Relaxed structures: Mo2Ir3B5

One point defect at a time was put into Mo2Ir3B5: B vacancy (site 1 of 3); Ir vacancy (4-fold site). The perfect cell has 50 atoms. Its lattice was held, and the atoms relaxed.

A neutral B vacancy (site 1 of 3) in Mo2Ir3B5 (Imm2), 50-atom cell, relaxed in r2SCAN:
49
Lattice="5.7663 0 4.701 -4.3247 -7.8222 2.3505 4.3247 -7.8222 -2.3505" pbc="T T T"
Ir 0 -14.192 0.006
Mo -0.001 -10.189 0.008
Mo 2.882 -10.186 -0.001
Ir 1.432 -7.822 0.045
Ir 4.334 -7.822 0.018
Mo -0.001 -5.455 0.008
Mo 2.882 -5.459 -0.001
Ir 0 -1.453 0.006
B 0.002 -12.2 0.922
B 2.891 -12.19 0.916
B 2.891 -3.454 0.916
B 0.002 -3.444 0.922
B -1.438 -11.27 1.422
B 1.442 -11.274 1.423
B 4.326 -11.254 1.421
B -1.438 -4.375 1.422
B 1.442 -4.37 1.423
B 4.326 -4.39 1.421
Mo 1.452 -13.288 2.339
Mo 4.325 -13.302 2.333
Ir -1.405 -9.295 2.343
Ir 1.409 -9.3 2.349
Ir -1.405 -6.35 2.343
Ir 1.409 -6.345 2.349
Mo 1.452 -2.357 2.339
Mo 4.325 -2.342 2.333
Ir 4.321 -9.279 2.358
Ir 7.208 -9.286 2.36
Ir 4.321 -6.365 2.358
Ir 7.208 -6.358 2.36
B -2.802 -7.822 3.094
B 2.804 -7.822 3.104
B 5.758 -7.822 3.125
B 8.651 -7.822 3.114
B 1.436 -11.281 3.268
B 4.322 -11.279 3.277
B 7.206 -11.283 3.278
B 1.436 -4.363 3.268
B 4.322 -4.365 3.277
B 7.206 -4.362 3.278
B 2.88 -12.204 3.768
B 5.763 -12.212 3.77
B 2.88 -3.44 3.768
B 5.763 -3.432 3.77
Mo 2.875 -10.18 4.694
Ir -1.403 -7.822 4.698
Ir 1.406 -7.822 4.703
Ir 4.322 -7.822 4.74
Mo 2.875 -5.464 4.694

A neutral B vacancy (site 1 of 3) in Mo2Ir3B5 (Imm2), 50-atom cell, relaxed in PBEsol:
49
Lattice="5.7396 0 4.6687 -4.3047 -7.8092 2.3344 4.3047 -7.8092 -2.3344" pbc="T T T"
Ir 0.001 -14.164 0.005
Mo 0 -10.165 0.005
Mo 2.869 -10.163 -0.003
Ir 4.315 -7.809 0.027
Mo 0 -5.453 0.005
Mo 2.869 -5.456 -0.003
Ir 0.001 -1.455 0.005
Ir 1.425 -7.809 0.052
B 0.002 -12.182 0.918
B 2.877 -12.173 0.91
B 0.002 -3.437 0.918
B 2.877 -3.446 0.91
B 1.435 -11.252 1.41
B -1.431 -11.247 1.409
B 4.306 -11.234 1.408
B -1.431 -4.372 1.409
B 1.435 -4.367 1.41
B 4.306 -4.385 1.408
Mo 1.445 -13.271 2.321
Mo 4.304 -13.283 2.317
Ir -1.394 -9.278 2.329
Ir 1.398 -9.283 2.334
Ir 4.301 -9.267 2.34
Ir 7.175 -9.275 2.342
Ir 4.301 -6.351 2.34
Ir -1.394 -6.34 2.329
Ir 1.398 -6.336 2.334
Ir 7.175 -6.343 2.342
Mo 1.445 -2.347 2.321
Mo 4.304 -2.335 2.317
B -2.791 -7.809 3.074
B 2.794 -7.809 3.082
B 5.732 -7.809 3.1
B 8.612 -7.809 3.091
B 1.429 -11.258 3.246
B 1.429 -4.36 3.246
B 4.302 -11.257 3.256
B 7.173 -11.262 3.257
B 4.302 -4.362 3.256
B 7.173 -4.357 3.257
B 2.867 -12.184 3.739
B 5.736 -12.193 3.741
B 2.867 -3.434 3.739
B 5.736 -3.426 3.741
Mo 2.862 -10.156 4.661
Ir -1.394 -7.809 4.676
Ir 1.396 -7.809 4.679
Ir 4.302 -7.809 4.715
Mo 2.862 -5.462 4.661

A neutral Ir vacancy (4-fold site) in Mo2Ir3B5 (Imm2), 50-atom cell, relaxed in r2SCAN:
49
Lattice="5.7663 0 4.701 -4.3247 -7.8222 2.3505 4.3247 -7.8222 -2.3505" pbc="T T T"
Ir 0.014 -14.186 0.002
Mo 2.889 -10.194 0.002
Ir 4.325 -7.852 0.012
Ir 1.443 -7.815 0.012
Ir 7.197 -7.824 0.023
Mo 2.893 -5.46 0.023
Ir 0.004 -1.473 0.004
B 0.002 -12.194 0.933
B 2.869 -12.2 0.933
B -0.003 -3.471 0.923
B 2.892 -3.463 0.935
B -1.44 -11.277 1.43
B 1.44 -11.266 1.437
B 4.322 -11.274 1.418
B -1.444 -4.388 1.415
B 1.44 -4.406 1.42
B 4.322 -4.372 1.463
Mo 4.324 -13.278 2.349
Ir -1.444 -9.293 2.349
Mo 4.327 -2.38 2.344
Mo 1.438 -13.278 2.381
Ir 1.456 -9.275 2.351
Ir 4.326 -9.267 2.362
Ir 7.191 -9.275 2.364
Ir -1.459 -6.364 2.352
Ir 1.444 -6.382 2.368
Ir 7.212 -6.379 2.368
Mo 1.436 -2.368 2.36
B -2.885 -7.83 3.103
B -0.007 -7.83 3.102
B 8.659 -7.823 3.098
B 2.934 -7.714 3.059
B 5.72 -7.713 3.068
B 4.327 -4.352 3.246
B 1.431 -11.277 3.283
B 4.325 -11.298 3.288
B 7.21 -11.283 3.265
B 1.449 -4.379 3.272
B 7.211 -4.385 3.286
B 2.871 -12.219 3.783
B 5.78 -12.216 3.769
B 2.89 -3.439 3.773
B 5.76 -3.448 3.77
Mo 2.892 -10.184 4.69
Mo 5.753 -10.186 4.697
Ir 1.456 -7.825 4.704
Ir 4.324 -7.793 4.666
Mo 2.883 -5.454 4.669
Mo 5.761 -5.462 4.674

A neutral Ir vacancy (4-fold site) in Mo2Ir3B5 (Imm2), 50-atom cell, relaxed in PBEsol:
49
Lattice="5.7396 0 4.6687 -4.3047 -7.8092 2.3344 4.3047 -7.8092 -2.3344" pbc="T T T"
Ir 0.014 -14.159 0.004
Mo 2.874 -10.172 0
Ir 1.433 -7.802 0.019
Ir 4.304 -7.833 0.029
Ir 7.164 -7.811 0.033
Mo 2.878 -5.458 0.021
Ir 0.003 -1.474 0.005
B 0.002 -12.177 0.929
B 2.856 -12.182 0.927
B -0.003 -3.462 0.918
B 2.879 -3.456 0.93
B -1.433 -11.256 1.417
B 4.302 -11.253 1.407
B 1.434 -11.246 1.424
B -1.437 -4.382 1.402
B 1.431 -4.398 1.406
B 4.302 -4.371 1.447
Mo 4.304 -13.263 2.331
Ir -1.437 -9.281 2.333
Ir 1.451 -9.261 2.336
Ir 4.306 -9.257 2.348
Ir 7.157 -9.262 2.346
Ir -1.452 -6.35 2.335
Ir 1.435 -6.365 2.35
Mo 1.43 -2.358 2.341
Mo 4.307 -2.372 2.327
Mo 1.432 -13.264 2.361
Ir 7.181 -6.362 2.351
B 2.929 -7.693 3.029
B 5.685 -7.692 3.036
B -2.873 -7.819 3.084
B -0.007 -7.818 3.081
B 8.619 -7.812 3.079
B 7.176 -11.262 3.244
B 4.306 -4.354 3.225
B 1.425 -11.257 3.261
B 4.306 -11.276 3.267
B 1.441 -4.372 3.252
B 7.178 -4.379 3.265
B 5.752 -12.197 3.74
B 2.877 -3.433 3.743
B 5.732 -3.443 3.74
B 2.859 -12.199 3.752
Ir 4.305 -7.785 4.647
Mo 2.87 -5.452 4.637
Mo 5.735 -5.459 4.641
Mo 2.878 -10.162 4.657
Mo 5.727 -10.163 4.664
Ir 1.452 -7.812 4.68
